Relaxed point defects in Hf3Zr2N4 (C2/m)

Each is one defect in a periodic cell, named by the atoms that it adds and removes. Nearby atoms may have rearranged, and its site needn't be the most stable one. Unless it was free, the lattice is the bulk crystal's, which may come from another functional.

One interstitial Cl atom (ClHf24N32Zr16), relaxed in r2SCAN with the lattice free:
73
Lattice="3.9115 6.4322 -6.9676 -7.8231 0 13.9353 10.6911 0 -0.0433" pbc="T T T"
N 10.274 4.821 -4.987
Zr 3.499 4.825 -4.191
Zr 5.774 3.217 -2.785
Zr 11.106 4.825 -2.825
N 9.657 3.24 -2.024
N 4.331 4.821 -2.029
Hf 8.263 4.81 -1.473
Hf 8.247 1.6 -1.418
Hf 2.927 3.231 -1.38
N 1.477 1.587 -0.65
N 6.818 3.222 -0.653
N 1.469 4.819 -0.641
Hf -0.004 0.001 0.034
Hf 5.375 1.621 -0.01
Hf 0.001 3.217 -0.003
Hf 5.319 4.814 -0.038
N 9.224 1.616 0.593
N 3.875 3.213 0.605
N 9.217 4.847 0.602
N 3.916 0.001 0.677
Hf 7.766 3.203 1.332
Hf 7.786 0.001 1.358
Hf 2.431 1.625 1.424
Hf 2.447 4.835 1.37
N 1.011 0.001 2.011
N 6.363 1.613 1.98
N 1.037 3.195 1.975
N 6.38 4.843 1.966
Zr 4.935 0.001 2.729
Zr 4.919 3.218 2.736
Zr -0.281 4.757 2.736
Zr -0.412 1.609 2.776
Zr 7.194 1.609 4.143
Zr 1.847 0.001 4.19
Zr 1.863 3.218 4.183
Zr 7.063 4.757 4.183
N 5.771 0.001 4.908
N 0.419 1.613 4.939
N 5.745 3.195 4.944
N 0.402 4.843 4.954
Hf 4.351 1.625 5.495
Hf 4.335 4.835 5.549
Hf -1.004 0.001 5.561
Hf -0.984 3.203 5.587
N 2.866 0.001 6.242
N -2.442 1.616 6.326
N 2.907 3.213 6.314
N -2.435 4.847 6.317
Hf 6.786 0.001 6.885
Hf 1.407 1.621 6.929
Hf -3.91 3.217 6.965
Hf 1.463 4.814 6.957
N -0.036 0.001 7.556
N 5.305 1.587 7.569
N -0.036 3.222 7.572
N 5.313 4.819 7.56
Hf 3.768 0.001 8.111
Hf -1.465 1.6 8.337
Hf 3.855 3.231 8.299
Hf -1.481 4.81 8.392
N -2.894 0.001 8.937
N 2.468 1.592 8.933
N -2.875 3.24 8.943
Zr 0.988 0.001 9.715
Zr -4.192 1.677 9.704
Zr 1.008 3.217 9.704
Cl -5.866 0.001 10.449
Zr -2.029 0.001 11.139
Zr 3.151 1.677 11.15
N 1.853 0.001 11.918
N -3.509 1.592 11.921
Hf -4.809 0.001 12.743
N -1.005 0.001 13.298
